Relaxed structures: P-4m2 AlInP2(001) [zincblende (100)] on Pm-3m KMgF3(100)

2 cells of AlInP2(001) on 2 of KMgF3(100), with [110] along [011]; the film is strained by −1.2% and −1.2% in the plane and +1.4% along its normal. The learned potential PET-MAD placed the film on the substrate, for up to three pairs of terminations. DFT then relaxed up to 6 Å on each side of the interface, with the rest of the substrate held and the rest of the film rigid, and the same atoms of each slab alone.

The interface (8 Al, 30 F, 8 In, 10 K, 10 Mg and 16 P atoms), relaxed in r2SCAN+rVV10:
82
Lattice="3.95 3.95 0 -3.95 3.95 0 0 0 56" pbc="T T F"
F 1.971 1.975 7.461
K -0.001 3.949 7.536
K 3.949 3.949 7.536
F 1.971 5.925 7.461
Mg 1.972 1.975 9.44
Mg 1.972 5.925 9.44
F -0.002 1.975 9.455
F -1.976 3.95 9.456
F 1.974 3.95 9.456
F -0.002 5.925 9.455
F 1.973 1.975 11.432
K -0.003 3.946 11.444
F 1.973 5.925 11.432
K -0.003 7.896 11.444
Mg -1.975 1.975 13.418
F 0 1.975 13.418
Mg 1.975 1.975 13.418
F -1.975 3.95 13.418
F 1.975 3.95 13.418
F 0 5.925 13.418
K 0 0 15.393
F -1.975 1.975 15.393
F 1.975 1.975 15.393
K 0 3.95 15.393
Mg -1.975 1.975 17.368
F 0 1.975 17.368
Mg 1.975 1.975 17.368
F -1.975 3.95 17.368
F 1.975 3.95 17.368
F 0 5.925 17.368
K 0 0 19.343
F -1.975 1.975 19.343
F 1.975 1.975 19.343
K 0 3.95 19.343
F 0.001 1.974 21.325
Mg 1.976 1.982 21.329
F 1.975 3.95 21.286
F 0.001 5.926 21.325
Mg 1.977 5.918 21.328
F -1.973 3.95 21.362
F 1.978 2.071 23.31
K 3.949 3.95 23.319
K 0.009 3.95 23.318
F 1.978 5.83 23.309
F -1.97 3.951 25.089
F 0.004 1.974 25.285
Mg -1.971 2.06 25.275
Mg -1.971 5.842 25.275
F 0.004 5.927 25.284
F 1.978 3.951 25.486
In 1.991 3.953 27.737
P -1.961 2.346 28.162
P -1.961 5.559 28.162
Al 0.015 1.978 29.526
Al 0.015 5.927 29.526
P 0.041 3.952 30.856
P 3.938 3.952 30.855
In -1.96 3.952 32.405
In 1.99 3.952 32.439
P -1.959 1.977 33.989
P -1.959 5.927 33.989
Al 0.016 1.977 35.303
Al 0.016 5.927 35.303
P -3.938 3.951 36.617
P 0.012 3.951 36.617
In -1.963 3.953 38.185
In 1.987 3.953 38.185
P -1.959 1.977 39.753
P -1.959 5.927 39.753
Al 0.016 1.977 41.067
Al 0.016 5.927 41.067
P -3.938 3.951 42.381
P 0.012 3.951 42.381
In -1.963 3.953 43.95
In 1.987 3.953 43.95
P -1.957 1.997 45.511
P -1.957 5.909 45.511
Al 0.019 1.982 46.85
Al 0.017 5.932 46.848
P 0.389 3.957 48.228
P 3.597 3.956 48.222
In -1.956 3.941 48.554

The strained slab of P-4m2 AlInP2(001) [zincblende (100)] alone (8 Al, 8 In and 16 P atoms), relaxed in r2SCAN+rVV10:
32
Lattice="3.95 3.95 0 -3.95 3.95 0 0 0 34.56" pbc="T T F"
In 1.99 3.952 6.861
P -1.96 2.343 7.235
P -1.96 5.56 7.235
Al 0.015 1.976 8.616
Al 0.015 5.926 8.616
P -0.002 0.001 9.948
P 0.032 3.951 9.948
In -1.96 3.951 11.504
In 1.99 3.951 11.525
P -1.959 1.976 13.083
P -1.959 5.926 13.083
Al 0.016 1.976 14.398
Al 0.016 5.926 14.398
P -3.938 3.95 15.711
P 0.012 3.95 15.711
In -1.963 3.952 17.28
In 1.987 3.952 17.28
P -1.959 1.976 18.848
P -1.959 5.926 18.848
Al 0.016 1.976 20.162
Al 0.016 5.926 20.162
P -3.938 3.95 21.476
P 0.012 3.95 21.476
In -1.963 3.952 23.045
In 1.987 3.952 23.045
P -1.956 1.996 24.606
P -1.957 5.908 24.605
Al 0.019 1.981 25.945
Al 0.017 5.931 25.943
P 0.389 3.956 27.323
P 3.597 3.955 27.317
In -1.956 3.94 27.649

The interface (8 Al, 30 F, 8 In, 10 K, 10 Mg and 16 P atoms), relaxed in r2SCAN+rVV10:
82
Lattice="3.95 3.95 0 -3.95 3.95 0 0 0 56" pbc="T T F"
F -0.003 1.976 7.386
F -1.984 3.95 7.386
F 1.966 3.95 7.386
F -0.003 5.926 7.386
Mg 1.971 1.976 7.496
Mg 1.971 5.926 7.496
F 1.974 1.975 9.435
K -0.003 3.949 9.38
K 3.947 3.949 9.38
F 1.974 5.925 9.435
Mg -1.974 1.976 11.415
F -0.002 1.975 11.407
Mg 1.976 1.976 11.415
F -1.979 3.951 11.408
F 1.971 3.95 11.408
F -0.002 5.925 11.407
K 0 0 13.396
F -1.975 1.975 13.396
F 1.975 1.975 13.396
K 0 3.95 13.396
Mg -1.975 1.975 15.371
F 0 1.975 15.371
Mg 1.975 1.975 15.371
F -1.975 3.95 15.371
F 1.975 3.95 15.371
F 0 5.925 15.371
K 0 0 17.346
F -1.975 1.975 17.346
F 1.975 1.975 17.346
K 0 3.95 17.346
Mg -1.975 1.975 19.321
F 0 1.975 19.321
Mg 1.975 1.975 19.321
F -1.975 3.95 19.321
F 1.975 3.95 19.321
F 0 5.925 19.321
K 0 0.001 21.304
F -1.975 1.976 21.309
F 1.975 1.976 21.299
K 0 3.951 21.304
Mg -1.975 1.976 23.301
F 0.016 1.976 23.286
Mg 1.975 1.976 23.285
F 1.974 3.935 23.281
F -1.975 3.968 23.281
F -0.017 5.926 23.287
F -1.974 1.977 25.206
K 0 0.002 25.252
K -0.002 3.952 25.252
F 1.974 1.978 25.371
In 1.972 1.981 27.721
P -1.979 3.602 28.256
P 1.971 4.309 28.255
Al -0.004 0.006 29.636
Al -0.004 3.956 29.636
P 0.014 1.981 30.958
P -0.021 5.931 30.958
In -1.979 1.982 32.513
In 1.971 1.982 32.536
P -1.978 3.957 34.092
P 1.972 3.957 34.092
Al -0.003 0.007 35.406
Al -0.003 3.957 35.406
P -0.006 1.981 36.72
P -0.006 5.931 36.72
In -1.982 1.983 38.288
In 1.968 1.983 38.288
P -1.978 3.957 39.856
P 1.972 3.957 39.856
Al -0.003 0.007 41.171
Al -0.003 3.957 41.171
P -0.006 1.981 42.484
P -0.006 5.931 42.484
In -1.982 1.983 44.053
In 1.968 1.983 44.053
P -1.976 3.939 45.614
P 1.975 3.976 45.615
Al 0.001 0.011 46.953
Al -0.002 3.961 46.951
P 0.37 1.987 48.331
P -0.371 5.936 48.326
In 1.975 5.921 48.658
